Relaxed surfaces of Ti2AlGe3 (Amm2)

Miller indices refer to the conventional cell with roughly a = 3.7 Å, b = 3.7 Å, c = 14.1 Å. A slab's termination, or an adsorbate's site, needn't be the most stable one. Unless it was free, the lattice is the bulk crystal's, which may come from another functional.

A (113) slab (4 Al, 12 Ge and 8 Ti atoms), relaxed in r2SCAN with the first 12 atoms held:
24
Lattice="5.1948 0 0 1.296 8.043 0 0 0 21.7489" pbc="T T F"
Ti 3.899 4.265 9.629
Ge 2.599 6.934 9.622
Ge 2.601 1.795 9.745
Al 5.198 1.768 9.731
Ti 5.197 7.335 9.844
Ge 1.301 4.672 9.854
Ti 1.303 3.007 11.901
Ge 5.198 5.676 11.895
Al 2.603 0.51 12.003
Ge 5.2 0.536 12.018
Ge 3.901 3.414 12.127
Ti 2.601 6.077 12.117
Ge 3.935 0.261 7.22
Ge 5.327 3.099 7.338
Al 2.713 2.986 7.417
Ge 3.856 6.078 7.403
Ti 1.218 5.677 7.554
Ti 1.318 0.512 7.691
Ti 3.871 1.787 14.083
Ti 5.221 4.607 14.167
Al 1.437 7.37 14.332
Ge 2.58 4.3 14.407
Ge 4.05 7.201 14.377
Ge 1.238 2.076 14.534

A (113) slab (4 Al, 12 Ge and 8 Ti atoms), relaxed in r2SCAN with the first 12 atoms held:
24
Lattice="5.1948 0 0 1.296 8.043 0 0 0 21.7489" pbc="T T F"
Ge 3.935 0.261 5.97
Ge 5.327 3.099 6.088
Al 2.713 2.986 6.167
Ge 3.856 6.078 6.153
Ti 1.218 5.677 6.304
Ti 1.318 0.512 6.441
Ti 3.899 4.265 8.379
Ge 2.599 6.934 8.372
Ge 2.601 1.795 8.495
Al 5.198 1.768 8.481
Ge 1.301 4.672 8.604
Ti 5.197 7.335 8.594
Ti 1.381 3.046 10.689
Ge 5.248 5.801 10.667
Ge 0.095 0.559 10.845
Ge 3.937 3.462 10.842
Ti 2.662 6.044 10.839
Al 2.682 0.482 10.87
Ti 3.946 1.837 12.844
Ti 5.285 4.629 12.89
Ge 2.646 4.347 13.146
Al 1.505 7.331 13.129
Ge 4.103 7.196 13.234
Ge 1.32 2.116 13.31

A (113) slab with O added as an adsorbate (8 Al, 24 Ge, 1 O and 16 Ti atoms), relaxed in r2SCAN with the first 24 atoms held:
49
Lattice="-3.8988 8.043 0 -6.4908 -8.043 0 0 0 21.7489" pbc="T T F"
Ge -6.455 0.261 5.97
Ge -1.26 0.261 5.97
Ge -6.359 -4.944 6.088
Ge -5.063 3.099 6.088
Ge -7.83 -1.965 6.153
Ge -2.635 -1.965 6.153
Al -7.677 2.986 6.167
Al -2.482 2.986 6.167
Ti -5.273 -2.366 6.304
Ti -3.977 5.677 6.304
Ti -9.071 0.512 6.441
Ti -3.877 0.512 6.441
Ti -7.787 -3.778 8.379
Ge -9.086 -1.109 8.372
Ge -3.892 -1.109 8.372
Ti -6.491 4.265 8.379
Al -6.487 -6.275 8.481
Ge -7.789 1.795 8.495
Al -5.191 1.768 8.481
Ge -2.594 1.795 8.495
Ge -5.189 -3.371 8.604
Ti -6.489 -0.708 8.594
Ti -1.294 -0.708 8.594
Ge -3.893 4.672 8.604
Ti -5.107 -5.014 10.638
Ge -5.158 5.793 10.638
Ge -6.458 -2.245 10.706
Ti -3.799 3.037 10.718
Ge -6.405 -7.496 10.835
Ge -7.723 -4.611 10.826
Ti -9.059 -2.021 10.781
Al -2.526 0.469 10.847
Ge -6.429 3.427 10.784
Ti -3.823 -2 10.853
Al -7.717 0.472 10.921
Ge -5.114 0.505 10.906
Ti -1.278 1.83 12.824
Ti -6.402 1.923 12.851
Ti -5.077 4.681 12.869
Ge -3.76 -3.763 12.985
Ti -6.312 -3.253 13.042
Ge -2.502 4.392 13.066
Al -3.752 7.216 13.07
Ge -2.414 -0.731 13.243
Ge -5.223 -5.774 13.3
Al -4.997 -0.472 13.402
Ge -3.847 2.228 13.374
Ge -7.918 0.022 13.666
O -5.911 -1.837 14.067

A (113) slab with O added as an adsorbate (8 Al, 24 Ge, 1 O and 16 Ti atoms), relaxed in r2SCAN with the first 24 atoms held:
49
Lattice="-3.8988 8.043 0 -6.4908 -8.043 0 0 0 21.7489" pbc="T T F"
Ge -5.252 -5.967 5.965
Ge -3.956 2.076 5.965
Ge -3.911 -3.743 6.092
Ge -7.636 -0.842 6.122
Ge -2.441 -0.842 6.122
Ge -2.615 4.3 6.092
Al -5.054 -0.673 6.167
Al -3.758 7.37 6.167
Ti -6.465 -3.436 6.332
Ti -5.169 4.607 6.332
Ti -6.519 1.787 6.416
Ti -1.324 1.787 6.416
Ge -7.785 -4.629 8.372
Ti -9.085 -1.966 8.382
Ti -3.89 -1.966 8.382
Ge -6.489 3.414 8.372
Ge -6.486 -7.507 8.481
Al -7.787 0.51 8.496
Ge -5.189 0.536 8.481
Al -2.592 0.51 8.496
Ti -5.188 -5.037 8.598
Ge -6.487 -2.367 8.604
Ti -3.892 3.007 8.598
Ge -5.191 5.676 8.604
Al -6.531 -6.294 10.732
Ge -5.218 -3.452 10.712
Ti -1.328 -0.768 10.664
Ti -6.531 -0.714 10.692
Ge -3.913 4.574 10.66
Ge -9.092 -1.151 10.825
Ge -3.921 -1.123 10.8
Ge -7.827 1.829 10.84
Ge -2.64 1.762 10.806
Al -5.257 1.83 10.862
Ti -6.52 4.297 10.852
Ti -7.793 -3.807 10.999
Ti -9.111 0.489 12.818
Ti -3.935 0.463 12.787
Ti -4.014 5.699 12.916
Ge -2.63 -1.907 12.988
Ge -6.619 -5.327 13.073
Ti -5.225 -2.475 13.099
Ge -7.859 -1.944 13.085
Al -2.71 3.026 13.097
Ge -5.218 3.094 13.212
Ge -6.486 0.211 13.337
Ge -1.306 0.217 13.332
Al -7.745 2.89 13.409
O -4.606 -3.753 14.203

A (113) slab (8 Al, 24 Ge and 16 Ti atoms), relaxed in r2SCAN with the first 24 atoms held:
48
Lattice="-3.8988 8.043 0 -6.4908 -8.043 0 0 0 21.7489" pbc="T T F"
Ge -6.455 0.261 5.97
Ge -1.26 0.261 5.97
Ge -6.359 -4.944 6.088
Ge -5.063 3.099 6.088
Ge -7.83 -1.965 6.153
Ge -2.635 -1.965 6.153
Al -7.677 2.986 6.167
Al -2.482 2.986 6.167
Ti -5.273 -2.366 6.304
Ti -3.977 5.677 6.304
Ti -9.071 0.512 6.441
Ti -3.877 0.512 6.441
Ti -7.787 -3.778 8.379
Ge -9.086 -1.109 8.372
Ge -3.892 -1.109 8.372
Ti -6.491 4.265 8.379
Al -6.487 -6.275 8.481
Ge -7.789 1.795 8.495
Al -5.191 1.768 8.481
Ge -2.594 1.795 8.495
Ge -5.189 -3.371 8.604
Ti -6.489 -0.708 8.594
Ti -1.294 -0.708 8.594
Ge -3.893 4.672 8.604
Ti -5.11 -4.999 10.691
Ge -6.44 -2.242 10.67
Ti -3.814 3.044 10.689
Ge -5.144 5.799 10.668
Ge -6.401 -7.483 10.842
Ge -7.75 -4.582 10.842
Ti -9.026 -2 10.841
Ti -3.831 -2.003 10.837
Ge -5.104 0.558 10.843
Ge -6.454 3.461 10.842
Al -7.712 0.48 10.873
Al -2.518 0.477 10.877
Ti -6.444 1.837 12.845
Ti -1.25 1.838 12.845
Ti -6.401 -3.416 12.894
Ti -5.105 4.626 12.891
Ge -3.847 -3.695 13.145
Al -4.99 -0.707 13.131
Ge -2.551 4.348 13.145
Al -3.699 7.34 13.126
Ge -7.59 -0.863 13.229
Ge -2.398 -0.869 13.238
Ge -5.169 -5.93 13.315
Ge -3.874 2.115 13.313
